Relaxed structures from a DFT study of an O vacancy near the interface of amorphous Al2O3 on bixbyite In2O3(001)

They can include metastable forms and reference structures, such as a clean host or a free molecule. Learned potentials proposed many of the starting structures, and made any amorphous part.

A reaction's end (Al44H2In48O137), relaxed in r2SCAN:
231
Lattice="10.1571 0 0 0 10.1571 0 0 0 26.5713" pbc="T T T"
O 8.801 6.269 0.04
O 7.06 1.094 0.074
O 9.488 3.261 0.113
O 6.582 4.116 0.075
O 1.959 4.602 0.232
O 3.905 9.517 0.374
In 2.63 7.844 0.984
In 2.721 2.821 1.094
In 7.593 7.766 1.142
In 0.095 4.953 1.161
In 0.074 9.865 1.153
In 5.313 0.597 1.313
In 7.834 2.688 1.256
In 5.334 5.475 1.267
O 4.181 4.06 2.185
O 1.174 6.459 2.19
O 6.308 9.107 2.182
O 9.215 1.305 2.304
O 3.978 6.829 2.325
O 3.614 1.389 2.526
O 6.767 6.364 2.536
O 9.042 8.678 2.493
O 1.675 9.191 2.452
O 1.362 3.63 2.627
O 8.719 4.178 2.562
O 6.45 1.772 2.708
In 2.626 5.257 3.305
In 7.791 0.15 3.424
In 9.967 2.718 3.743
In 0.463 7.787 3.691
In 5.489 7.784 3.687
In 4.854 2.722 3.773
In 2.632 0.196 3.991
In 7.761 5.257 4.104
O 9.082 6.844 4.836
O 3.975 8.755 4.768
O 1.328 1.738 4.867
O 6.405 3.705 4.858
O 3.622 4.169 4.904
O 1.715 6.37 4.905
O 6.755 9.205 4.903
O 8.709 1.284 4.985
O 1.23 9.143 5.242
O 4.068 1.359 5.287
O 9.183 4.061 5.314
O 6.292 6.467 5.258
In 2.666 2.728 6.25
In 2.653 7.801 6.23
In 7.732 7.799 6.249
In 5.196 9.994 6.234
In 0.134 0.518 6.269
In 7.75 2.72 6.275
In 5.197 4.92 6.258
In 0.144 5.612 6.251
O 6.304 1.382 7.218
O 1.253 4.069 7.232
O 4.081 6.461 7.213
O 9.166 9.134 7.213
O 1.706 1.302 7.61
O 6.775 4.152 7.588
O 8.715 6.379 7.581
O 3.623 9.223 7.564
O 9.094 1.748 7.706
O 4.008 3.684 7.686
O 1.324 6.84 7.673
O 6.39 8.774 7.655
In 7.736 0.183 8.431
In 2.667 5.264 8.452
In 0.49 2.72 8.792
In 5.554 2.724 8.801
In 4.85 7.808 8.77
In 9.936 7.804 8.787
In 2.667 0.181 9.127
In 7.761 5.263 9.117
O 4.006 1.746 9.945
O 9.109 3.688 9.893
O 6.406 6.842 9.856
O 1.319 8.775 9.908
O 6.778 1.297 9.971
O 1.711 4.142 10.005
O 3.626 6.396 9.981
O 8.709 9.232 9.966
O 6.364 4.077 10.329
O 4.082 9.166 10.336
O 1.245 1.379 10.384
O 9.186 6.454 10.357
In 5.191 0.544 11.342
In 7.783 2.722 11.296
In 0.136 4.894 11.317
In 5.245 5.621 11.294
In 2.677 7.833 11.313
In 7.719 7.808 11.298
In 0.112 10.01 11.326
In 2.677 2.692 11.362
O 4.14 4.041 12.176
O 1.234 6.439 12.347
O 6.275 9.144 12.259
O 9.172 1.38 12.394
O 6.802 6.375 12.624
O 6.425 1.825 12.656
O 8.758 4.126 12.658
O 4.029 6.887 12.697
O 9.088 8.779 12.668
O 1.681 9.198 12.674
O 1.36 3.661 12.768
O 3.633 1.309 12.856
In 2.738 5.276 13.38
In 7.667 0.139 13.455
In 0.397 7.744 13.803
In 4.93 2.742 13.871
In 9.999 2.733 13.929
In 5.521 7.75 13.943
In 7.881 5.319 14.159
In 2.587 0.06 14.286
O 3.838 4.26 14.813
O 8.928 6.983 14.895
O 6.98 8.965 14.916
O 4.17 9.031 15.027
O 1.086 1.41 15.068
O 6.731 3.582 15.093
O 8.7 1.127 15.213
O 5.829 1.24 15.214
O 2.148 6.286 15.236
O 6.126 6.166 15.277
O 9.35 4.166 15.357
O 1.127 8.896 15.442
Al 7.276 2.014 15.788
Al 8.003 8.069 15.971
Al 4.81 0.13 16.1
Al 10.156 0.166 16.082
O 3.377 1.167 16.257
Al 6.051 4.752 16.264
Al 3.076 4.937 16.278
O 1.623 3.873 16.418
Al 1.712 7.331 16.637
Al 1.947 2.091 16.71
Al 0.083 4.785 16.727
O 9.16 9.051 16.927
O 4.656 4.101 17.119
O 0.161 6.519 17.207
O 7.477 4.883 17.408
O 7.08 7.598 17.395
O 0.672 1.062 17.501
O 7.328 2.071 17.554
O 2.888 6.139 17.62
O 5.601 9.9 17.609
O 1.512 8.529 17.999
O 9.791 3.953 18.326
Al 9.915 8.091 18.347
Al 8.029 3.479 18.415
Al 7.608 6.311 18.435
O 2.499 2.776 18.457
Al 4.21 3.211 18.557
Al 5.892 8.301 18.61
Al 6.568 0.817 18.71
O 4.189 7.976 18.996
Al 0.807 0.648 19.219
Al 1.132 3.567 19.348
Al 2.649 8.712 19.326
O 5.075 1.844 19.399
Al 3.363 6.203 19.383
O 6.27 6.616 19.486
O 8.943 6.913 19.459
O 6.864 9.423 19.618
O 9.786 9.486 19.588
O 2.519 0.26 19.747
O 6.964 3.92 19.733
O 4.337 4.578 19.655
O 7.798 1.474 20.015
O 0.345 2.127 20.069
O 1.944 4.882 20.227
O 2.108 7.334 20.255
Al 5.962 5.301 20.627
Al 8.302 9.759 20.66
Al 3.948 1.019 20.783
Al 6.468 2.55 20.878
O 4.262 6.256 21.242
Al 8.596 6.726 21.262
Al 9.202 2.216 21.361
Al 3.669 4.266 21.413
O 3.088 2.493 21.509
Al 1.688 6.227 21.61
O 5.564 1.198 21.712
O 5.439 3.93 21.802
O 7.35 5.61 21.799
O 7.939 8.311 21.805
O 3.744 9.521 21.817
O 9.216 0.515 21.949
O 10.098 6.115 21.987
O 7.745 2.874 22.078
O 0.101 3.411 22.211
Al 4.006 7.736 22.228
Al 1.724 2.894 22.744
O 2.431 4.71 22.681
O 2.389 7.42 22.847
O 1.481 1.069 23.033
Al 6.968 4.137 23.058
Al 2.923 0.068 23.221
Al 10.111 0.192 23.431
Al 5.812 1.13 23.449
Al 10.151 4.922 23.356
Al 7.031 8.162 23.377
O 5.291 7.606 23.471
O 0.107 8.711 24.006
O 6.886 9.903 24
O 4.168 0.983 24.077
O 6.29 2.652 24.167
O 8.656 4.354 24.263
O 6.231 5.218 24.252
O 1.117 3.51 24.43
O 8.051 7.124 24.376
O 9.207 1.256 24.602
O 0.773 6.081 24.552
Al 1.778 7.803 24.558
O 2.581 9.417 24.697
Al 4.875 6.286 24.838
Al 9.649 2.947 25.021
Al 2.288 5.043 25.141
O 4.063 4.521 25.159
O 3.174 6.784 25.347
Al 7.906 0.267 25.409
Al 7.522 5.641 25.418
Al 9.528 7.629 25.362
Al 5.365 3.339 25.503
Al 3.454 0.541 25.718
O 8.538 8.977 26.215
H 2.162 1.544 26.329
O 6.016 6.71 26.258
O 0.941 7.978 26.299
H 0.486 0.709 26.444
O 4.487 2.046 26.435

A reaction's end (Al44H2In48O137), relaxed in r2SCAN:
231
Lattice="10.1571 0 0 0 10.1571 0 0 0 26.5713" pbc="T T T"
O 6.874 1.13 0.012
O 8.806 6.337 0.03
O 9.367 3.28 0.092
O 6.318 3.947 0.206
O 1.882 4.437 0.21
O 3.906 9.425 0.343
In 2.569 7.817 1.01
In 0.36 0.123 1.226
In 0.045 4.94 1.169
In 7.695 7.83 1.218
In 5.23 0.563 1.346
In 2.569 2.735 1.274
In 7.721 2.707 1.271
In 5.317 5.471 1.307
O 4.094 4.046 2.212
O 1.15 6.46 2.152
O 6.3 9.11 2.186
O 9.126 1.395 2.299
O 3.965 6.82 2.346
O 6.771 6.397 2.538
O 9.107 8.807 2.503
O 1.754 9.146 2.534
O 3.603 1.347 2.579
O 8.655 4.204 2.557
O 6.386 1.746 2.719
O 1.276 3.702 2.714
In 2.609 5.284 3.336
In 7.779 0.156 3.428
In 0.443 7.814 3.68
In 5.477 7.791 3.696
In 4.83 2.732 3.8
In 9.903 2.747 3.789
In 2.631 0.174 4.076
In 7.733 5.277 4.118
O 9.065 6.861 4.832
O 3.98 8.743 4.816
O 1.3 1.744 4.872
O 6.384 3.71 4.867
O 3.599 4.179 4.934
O 1.685 6.393 4.906
O 6.742 9.212 4.913
O 8.684 1.296 4.996
O 4.05 1.366 5.321
O 9.14 4.082 5.338
O 6.271 6.472 5.271
O 1.21 9.144 5.29
In 0.11 0.525 6.286
In 2.638 2.736 6.266
In 7.72 2.725 6.295
In 5.175 4.925 6.275
In 0.123 5.628 6.256
In 2.633 7.8 6.256
In 7.716 7.808 6.256
In 5.187 9.992 6.257
O 6.285 1.385 7.235
O 1.225 4.076 7.237
O 4.06 6.462 7.231
O 9.143 9.139 7.231
O 1.685 1.306 7.623
O 6.749 4.157 7.6
O 8.694 6.384 7.587
O 3.607 9.225 7.585
O 9.071 1.752 7.716
O 3.985 3.686 7.705
O 1.303 6.838 7.688
O 6.375 8.773 7.671
In 7.718 0.183 8.447
In 2.646 5.263 8.465
In 0.471 2.721 8.799
In 5.531 2.725 8.816
In 4.833 7.808 8.784
In 9.915 7.806 8.798
In 2.647 0.179 9.138
In 7.743 5.264 9.124
O 9.088 3.686 9.896
O 6.389 6.841 9.867
O 1.302 8.772 9.918
O 6.759 1.294 9.98
O 3.988 1.738 9.952
O 1.692 4.137 10.009
O 3.609 6.393 9.992
O 8.691 9.23 9.982
O 6.351 4.075 10.337
O 4.067 9.162 10.349
O 1.224 1.374 10.392
O 9.166 6.452 10.362
In 7.769 2.716 11.302
In 0.117 4.888 11.316
In 5.231 5.618 11.3
In 2.664 7.831 11.321
In 7.702 7.804 11.309
In 0.097 10.004 11.339
In 5.178 0.536 11.352
In 2.659 2.681 11.364
O 4.125 4.033 12.165
O 1.217 6.434 12.339
O 6.258 9.135 12.278
O 9.154 1.371 12.402
O 6.787 6.369 12.633
O 6.412 1.818 12.657
O 8.748 4.119 12.658
O 4.017 6.881 12.705
O 9.073 8.769 12.682
O 1.668 9.19 12.683
O 1.34 3.652 12.761
O 3.619 1.296 12.855
In 2.719 5.265 13.361
In 7.648 0.124 13.471
In 0.384 7.729 13.805
In 4.911 2.736 13.865
In 9.992 2.721 13.928
In 5.51 7.736 13.96
In 7.873 5.312 14.156
In 2.588 0.046 14.293
O 3.775 4.215 14.793
O 8.924 6.965 14.909
O 6.972 8.944 14.943
O 1.085 1.4 15.065
O 6.703 3.593 15.058
O 4.165 9.017 15.051
O 8.695 1.114 15.212
O 5.831 1.222 15.189
O 2.137 6.284 15.209
O 6.133 6.167 15.302
O 9.323 4.137 15.364
O 1.118 8.885 15.439
Al 7.27 2.034 15.741
Al 7.991 8.036 15.995
Al 4.824 0.123 16.107
Al 10.146 0.148 16.079
O 3.384 1.16 16.256
Al 6.082 4.747 16.286
Al 3.054 4.93 16.252
O 1.595 3.871 16.431
Al 1.715 7.321 16.613
Al 1.943 2.082 16.693
Al 0.036 4.753 16.752
O 9.162 9.026 16.939
O 4.647 4.12 17.088
O 0.171 6.497 17.211
O 7.488 4.853 17.434
O 7.092 7.574 17.446
O 0.67 1.047 17.491
O 7.258 2.117 17.484
O 2.892 6.143 17.585
O 5.624 9.914 17.631
O 1.529 8.515 17.98
Al 9.939 8.037 18.33
O 2.505 2.759 18.436
O 9.77 3.915 18.352
Al 4.202 3.234 18.52
Al 8.004 3.396 18.522
Al 7.582 6.26 18.492
Al 5.943 8.344 18.647
Al 6.594 0.891 18.668
O 4.227 7.966 18.973
Al 0.845 0.621 19.197
Al 1.127 3.535 19.324
Al 3.349 6.187 19.339
Al 2.685 8.696 19.294
O 5.096 1.893 19.359
O 8.958 6.885 19.472
O 4.318 4.592 19.633
O 6.322 6.724 19.599
O 9.847 9.436 19.598
O 6.959 9.551 19.625
O 2.562 0.248 19.693
O 7.866 1.826 19.824
O 6.923 4.09 19.752
O 0.398 2.078 20.078
O 1.923 4.876 20.173
O 2.126 7.319 20.221
Al 3.976 1.018 20.714
Al 5.934 5.38 20.69
Al 8.401 9.583 20.675
Al 6.44 2.657 20.844
O 4.273 6.245 21.247
Al 9.146 2.229 21.273
Al 8.595 6.656 21.263
Al 3.657 4.242 21.382
O 3.091 2.46 21.467
O 5.596 1.215 21.625
Al 1.686 6.197 21.563
O 3.766 9.488 21.736
O 5.409 3.944 21.812
O 7.955 8.249 21.802
O 9.128 0.524 21.896
O 7.34 5.601 21.866
O 10.106 6.097 21.976
O 7.697 2.844 22.1
O 0.054 3.401 22.145
Al 4.009 7.718 22.218
O 2.389 4.661 22.607
Al 1.681 2.865 22.65
O 2.389 7.373 22.807
O 1.454 1.026 22.952
Al 2.908 0.029 23.112
Al 6.961 4.128 23.101
Al 0.026 4.893 23.329
Al 10.055 0.208 23.385
Al 5.848 1.156 23.361
Al 7.01 8.186 23.36
O 5.288 7.608 23.469
O 4.206 0.9 23.97
O 0.105 8.743 23.968
O 6.901 9.931 23.954
O 6.224 2.652 24.196
O 8.654 4.386 24.231
O 6.26 5.247 24.27
O 1.071 3.452 24.366
O 8.067 7.241 24.391
O 0.842 6.011 24.517
Al 1.794 7.711 24.525
O 9.211 1.252 24.632
O 2.662 9.305 24.572
Al 4.87 6.233 24.857
Al 9.592 2.976 25.005
H 1.987 1.55 25.148
O 4.03 4.454 25.085
Al 2.279 4.978 25.159
Al 7.845 0.312 25.421
Al 7.54 5.803 25.362
O 3.18 6.716 25.372
Al 9.522 7.801 25.398
Al 3.586 0.322 25.573
Al 5.215 3.207 25.555
H 1.711 1.194 25.768
O 0.978 8.002 26.217
O 6.027 6.67 26.263
O 8.566 9.103 26.256
O 4.149 1.916 26.377

A reaction's end (Al44H2In48O137), relaxed in r2SCAN:
231
Lattice="10.1571 0 0 0 10.1571 0 0 0 26.5713" pbc="T T T"
O 8.817 6.342 0.004
O 9.561 3.168 0.069
O 6.377 3.968 0.197
O 1.896 4.394 0.24
O 3.787 9.558 0.349
In 2.65 7.819 0.991
H 1.3 1.218 1.05
In 0.052 4.92 1.149
In 7.587 7.759 1.147
In 7.798 2.67 1.164
In 0.153 9.854 1.209
In 5.246 0.578 1.282
In 2.628 2.726 1.327
In 5.328 5.433 1.296
O 1.177 6.425 2.134
O 6.264 9.086 2.148
O 9.151 1.244 2.2
O 4.126 4.034 2.247
O 3.984 6.802 2.343
O 8.675 4.129 2.51
O 6.772 6.346 2.548
O 9.036 8.65 2.521
O 1.707 9.107 2.517
O 3.648 1.318 2.607
O 6.427 1.739 2.666
O 1.297 3.672 2.735
In 2.626 5.253 3.342
In 7.747 0.118 3.387
In 9.915 2.659 3.724
In 0.453 7.734 3.692
In 5.487 7.755 3.695
In 4.87 2.684 3.804
In 2.63 0.136 4.05
In 7.752 5.22 4.093
O 9.073 6.796 4.835
O 3.975 8.708 4.799
O 8.693 1.254 4.938
O 1.307 1.693 4.853
O 6.407 3.673 4.861
O 3.62 4.138 4.936
O 1.697 6.347 4.909
O 6.744 9.174 4.892
O 4.059 1.328 5.323
O 9.167 4.023 5.293
O 6.285 6.431 5.263
O 1.214 9.096 5.271
In 7.722 7.766 6.245
In 5.191 9.957 6.25
In 0.118 0.485 6.263
In 2.647 2.698 6.254
In 7.743 2.688 6.274
In 5.189 4.891 6.273
In 0.125 5.571 6.254
In 2.64 7.767 6.255
O 6.304 1.352 7.217
O 1.236 4.036 7.231
O 4.071 6.431 7.225
O 9.147 9.104 7.21
O 1.69 1.271 7.609
O 6.768 4.12 7.589
O 8.703 6.348 7.579
O 3.613 9.194 7.578
O 9.086 1.717 7.687
O 3.995 3.654 7.7
O 1.308 6.799 7.679
O 6.382 8.74 7.655
In 7.725 0.154 8.436
In 2.658 5.232 8.461
In 0.478 2.689 8.793
In 5.544 2.697 8.806
In 4.841 7.782 8.781
In 9.926 7.776 8.788
In 2.657 0.157 9.133
In 7.748 5.238 9.12
O 3.996 1.72 9.948
O 9.097 3.659 9.887
O 6.4 6.82 9.861
O 1.31 8.749 9.907
O 6.77 1.272 9.97
O 1.697 4.113 10.004
O 3.616 6.371 9.986
O 8.703 9.207 9.965
O 6.353 4.055 10.329
O 4.075 9.144 10.343
O 1.235 1.353 10.384
O 9.175 6.428 10.354
In 7.772 2.701 11.299
In 0.124 4.87 11.316
In 5.237 5.6 11.301
In 2.669 7.812 11.317
In 7.714 7.787 11.305
In 0.106 9.985 11.331
In 5.181 0.523 11.352
In 2.667 2.669 11.366
O 4.129 4.021 12.175
O 1.224 6.421 12.338
O 6.272 9.126 12.26
O 9.164 1.361 12.391
O 6.794 6.357 12.625
O 6.414 1.809 12.657
O 8.743 4.109 12.652
O 4.022 6.869 12.7
O 9.087 8.758 12.671
O 1.678 9.18 12.678
O 1.347 3.642 12.764
O 3.625 1.293 12.858
In 2.724 5.26 13.375
In 7.663 0.125 13.457
In 0.403 7.722 13.813
In 4.921 2.73 13.878
In 9.986 2.718 13.928
In 5.515 7.738 13.949
In 7.871 5.307 14.162
In 2.579 0.048 14.292
O 3.821 4.25 14.807
O 8.922 6.974 14.89
O 6.981 8.953 14.915
O 4.168 9.022 15.026
O 1.077 1.402 15.066
O 6.719 3.575 15.101
O 8.692 1.124 15.213
O 5.824 1.23 15.215
O 2.116 6.284 15.222
O 9.34 4.161 15.344
O 6.115 6.156 15.277
O 1.123 8.891 15.451
Al 7.267 2.007 15.794
Al 8.012 8.066 15.971
Al 4.804 0.121 16.102
Al 10.152 0.165 16.086
O 3.368 1.158 16.248
Al 6.047 4.751 16.276
Al 3.062 4.932 16.269
O 1.61 3.869 16.406
Al 1.696 7.323 16.644
Al 1.939 2.086 16.706
Al 0.07 4.782 16.714
O 9.161 9.054 16.931
O 4.643 4.099 17.114
O 0.139 6.514 17.203
O 7.473 4.882 17.411
O 7.1 7.595 17.395
O 0.664 1.063 17.504
O 7.327 2.065 17.561
O 2.877 6.139 17.599
O 5.606 9.893 17.603
O 1.502 8.507 18.021
O 9.777 3.936 18.298
O 2.482 2.768 18.442
Al 8.023 3.478 18.416
Al 7.632 6.313 18.441
Al 9.907 8.105 18.363
Al 4.191 3.206 18.549
Al 5.895 8.292 18.604
Al 6.558 0.819 18.714
O 4.185 7.968 18.97
Al 0.805 0.667 19.227
Al 1.11 3.575 19.319
Al 2.657 8.711 19.337
O 5.065 1.834 19.365
Al 3.33 6.185 19.371
O 6.275 6.618 19.461
O 8.959 6.923 19.481
O 6.86 9.429 19.616
O 9.783 9.508 19.601
O 2.516 0.268 19.725
O 6.984 3.927 19.747
O 4.314 4.568 19.652
O 7.795 1.48 20.045
O 0.34 2.144 20.09
O 1.875 4.934 20.133
O 2.148 7.346 20.303
Al 5.983 5.339 20.638
Al 3.972 1.021 20.729
Al 8.295 9.79 20.663
Al 6.499 2.582 20.912
O 4.332 6.252 21.236
Al 8.629 6.743 21.299
Al 9.206 2.237 21.416
Al 3.75 4.256 21.414
O 3.123 2.49 21.46
Al 1.676 6.172 21.604
O 5.567 1.22 21.699
O 3.762 9.504 21.744
O 5.479 3.944 21.801
O 7.355 5.651 21.787
O 7.942 8.343 21.803
O 9.211 0.527 21.989
O 10.108 6.111 22.063
O 7.74 2.873 22.151
O 0.1 3.424 22.244
Al 4.017 7.722 22.197
O 2.464 4.691 22.572
Al 1.752 2.921 22.656
O 2.438 7.332 22.86
O 1.51 1.066 22.959
Al 2.965 0.073 23.135
Al 7.012 4.215 23.12
Al 6.992 8.286 23.347
Al 0.017 0.143 23.403
Al 5.826 1.217 23.436
Al 10.106 4.87 23.465
O 5.264 7.717 23.494
O 4.185 0.969 24.043
O 0.164 8.658 23.977
O 6.943 10.021 23.973
O 6.198 2.738 24.205
O 8.524 4.649 24.194
O 6.186 5.361 24.223
O 1.244 3.547 24.386
O 8.013 7.387 24.445
Al 1.797 7.768 24.51
O 0.827 6.078 24.644
O 2.621 9.359 24.576
O 9.463 1.104 24.777
Al 4.865 6.349 24.887
O 4.047 4.582 25.189
Al 2.291 5.027 25.224
Al 7.573 5.817 25.25
Al 7.93 0.338 25.407
Al 0.374 2.408 25.438
Al 9.537 7.767 25.407
O 3.15 6.82 25.487
Al 3.364 0.507 25.614
H 1.817 1.444 25.575
Al 5.221 3.29 25.562
O 6.031 6.724 26.308
O 8.63 9.139 26.33
O 4.165 2.021 26.43
O 0.921 8.211 26.369
O 6.913 1.128 26.547

A reaction's end (Al44H2In48O137), relaxed in r2SCAN:
231
Lattice="10.1571 0 0 0 10.1571 0 0 0 26.5713" pbc="T T T"
O 6.883 1.132 0.02
O 8.806 6.338 0.02
O 9.371 3.292 0.095
O 6.317 3.946 0.209
O 1.895 4.449 0.222
O 3.907 9.424 0.365
In 2.571 7.816 1.019
In 0.36 0.118 1.23
In 0.05 4.947 1.17
In 7.7 7.83 1.217
In 2.577 2.744 1.281
In 7.726 2.713 1.272
In 5.319 5.475 1.3
In 5.236 0.567 1.354
O 4.101 4.051 2.218
O 1.15 6.461 2.164
O 6.307 9.112 2.186
O 9.13 1.398 2.3
O 3.969 6.821 2.349
O 6.773 6.399 2.535
O 9.109 8.808 2.506
O 1.756 9.147 2.542
O 3.607 1.352 2.586
O 8.66 4.209 2.559
O 6.391 1.75 2.724
O 1.281 3.705 2.719
In 2.612 5.287 3.34
In 7.783 0.159 3.429
In 0.445 7.818 3.686
In 5.48 7.795 3.694
In 4.834 2.736 3.803
In 9.906 2.751 3.789
In 2.633 0.178 4.078
In 7.735 5.282 4.117
O 9.066 6.864 4.835
O 3.983 8.747 4.816
O 1.302 1.748 4.875
O 6.386 3.716 4.87
O 3.602 4.183 4.937
O 1.688 6.396 4.911
O 6.744 9.216 4.913
O 8.686 1.3 4.998
O 4.052 1.371 5.325
O 9.143 4.086 5.34
O 6.273 6.477 5.27
O 1.213 9.149 5.296
In 0.112 0.53 6.287
In 2.639 2.741 6.267
In 7.723 2.73 6.295
In 5.178 4.931 6.275
In 0.125 5.631 6.257
In 2.635 7.805 6.256
In 7.717 7.813 6.255
In 5.19 9.997 6.256
O 6.287 1.39 7.235
O 1.226 4.081 7.239
O 4.063 6.467 7.232
O 9.143 9.144 7.229
O 1.685 1.313 7.625
O 6.75 4.162 7.601
O 8.695 6.39 7.587
O 3.609 9.231 7.585
O 9.072 1.758 7.719
O 3.986 3.692 7.706
O 1.305 6.842 7.69
O 6.377 8.779 7.671
In 7.719 0.19 8.445
In 2.647 5.268 8.464
In 0.472 2.728 8.8
In 5.532 2.731 8.814
In 4.834 7.815 8.782
In 9.917 7.812 8.794
In 2.648 0.186 9.136
In 7.744 5.271 9.122
O 9.09 3.695 9.897
O 6.39 6.846 9.864
O 1.302 8.78 9.914
O 6.76 1.301 9.98
O 3.989 1.746 9.953
O 1.693 4.145 10.013
O 3.61 6.398 9.99
O 8.692 9.237 9.979
O 6.35 4.081 10.337
O 4.066 9.169 10.348
O 1.226 1.383 10.393
O 9.169 6.459 10.362
In 5.176 0.544 11.348
In 7.767 2.725 11.299
In 0.118 4.897 11.318
In 5.23 5.623 11.297
In 2.662 7.835 11.315
In 7.704 7.811 11.303
In 0.097 10.011 11.331
In 2.66 2.692 11.365
O 4.126 4.04 12.171
O 1.219 6.44 12.342
O 6.26 9.144 12.264
O 9.155 1.382 12.395
O 6.788 6.376 12.626
O 6.412 1.826 12.659
O 8.744 4.127 12.658
O 4.014 6.888 12.699
O 9.075 8.78 12.676
O 1.666 9.197 12.676
O 1.345 3.662 12.77
O 3.62 1.308 12.858
In 2.724 5.275 13.369
In 7.652 0.139 13.455
In 0.385 7.739 13.801
In 4.917 2.742 13.868
In 9.986 2.731 13.924
In 5.509 7.747 13.942
In 7.868 5.318 14.156
In 2.578 0.056 14.282
O 3.826 4.261 14.8
O 8.917 6.979 14.893
O 6.967 8.963 14.918
O 4.157 9.024 15.025
O 1.075 1.406 15.057
O 6.719 3.582 15.086
O 8.69 1.123 15.21
O 5.821 1.238 15.21
O 2.125 6.282 15.221
O 6.114 6.165 15.276
O 9.334 4.161 15.354
O 1.118 8.892 15.439
Al 7.267 2.015 15.778
Al 7.994 8.066 15.966
Al 4.804 0.124 16.092
Al 10.144 0.161 16.072
O 3.37 1.163 16.244
Al 6.04 4.75 16.259
Al 3.063 4.933 16.261
O 1.612 3.868 16.407
Al 1.705 7.33 16.625
Al 1.936 2.083 16.692
Al 0.075 4.782 16.715
O 9.152 9.046 16.923
O 4.643 4.094 17.102
O 0.155 6.515 17.199
O 7.462 4.877 17.406
O 7.076 7.59 17.391
O 0.661 1.057 17.487
O 7.322 2.07 17.544
O 2.885 6.136 17.596
O 5.596 9.894 17.599
O 1.508 8.523 17.991
O 9.781 3.943 18.309
Al 9.914 8.083 18.338
O 2.49 2.758 18.435
Al 8.023 3.474 18.407
Al 7.606 6.306 18.43
Al 4.197 3.197 18.531
Al 5.892 8.297 18.601
Al 6.566 0.816 18.691
O 4.191 7.957 18.974
Al 0.808 0.636 19.199
Al 1.12 3.551 19.32
Al 2.656 8.698 19.314
O 5.075 1.837 19.367
Al 3.354 6.18 19.357
O 8.944 6.907 19.449
O 6.277 6.616 19.489
O 4.335 4.555 19.637
O 6.867 9.43 19.601
O 9.788 9.479 19.582
O 2.521 0.251 19.712
O 6.977 3.92 19.739
O 7.806 1.488 20.004
O 0.342 2.111 20.054
O 1.928 4.878 20.17
O 2.115 7.316 20.234
Al 5.962 5.302 20.629
Al 8.305 9.75 20.645
Al 3.955 0.999 20.73
Al 6.465 2.554 20.868
O 4.277 6.225 21.226
Al 9.172 2.207 21.332
Al 8.592 6.718 21.25
Al 3.678 4.235 21.39
O 3.091 2.459 21.472
Al 1.686 6.195 21.571
O 5.565 1.183 21.668
O 3.75 9.475 21.736
O 5.439 3.916 21.796
O 7.354 5.597 21.796
O 7.931 8.309 21.78
O 9.193 0.516 21.947
O 10.098 6.11 21.968
O 7.714 2.83 22.116
O 0.077 3.398 22.173
Al 4.018 7.7 22.204
O 2.406 4.66 22.611
Al 1.706 2.869 22.682
O 2.404 7.362 22.814
O 1.486 1.03 22.99
Al 2.922 0.009 23.132
Al 6.956 4.129 23.079
Al 0.016 4.906 23.324
Al 7.015 8.207 23.345
Al 10.093 0.197 23.421
Al 5.842 1.147 23.396
O 5.293 7.614 23.458
O 4.207 0.886 23.999
O 0.132 8.727 23.987
O 6.907 9.938 23.975
O 6.222 2.656 24.2
O 8.658 4.389 24.23
O 6.267 5.26 24.24
O 1.095 3.453 24.392
O 8.074 7.249 24.373
O 0.845 6.006 24.514
Al 1.8 7.701 24.532
O 2.667 9.291 24.593
O 9.236 1.25 24.661
Al 4.874 6.234 24.846
Al 9.606 2.981 25.011
O 4.038 4.449 25.083
H 1.99 1.532 25.165
Al 2.284 4.97 25.16
Al 7.545 5.81 25.341
Al 7.859 0.314 25.433
O 3.187 6.707 25.372
Al 9.529 7.793 25.401
Al 3.577 0.316 25.596
Al 5.215 3.202 25.563
H 1.719 1.187 25.794
O 0.983 7.982 26.231
O 6.032 6.665 26.251
O 8.575 9.098 26.261
O 4.15 1.915 26.391
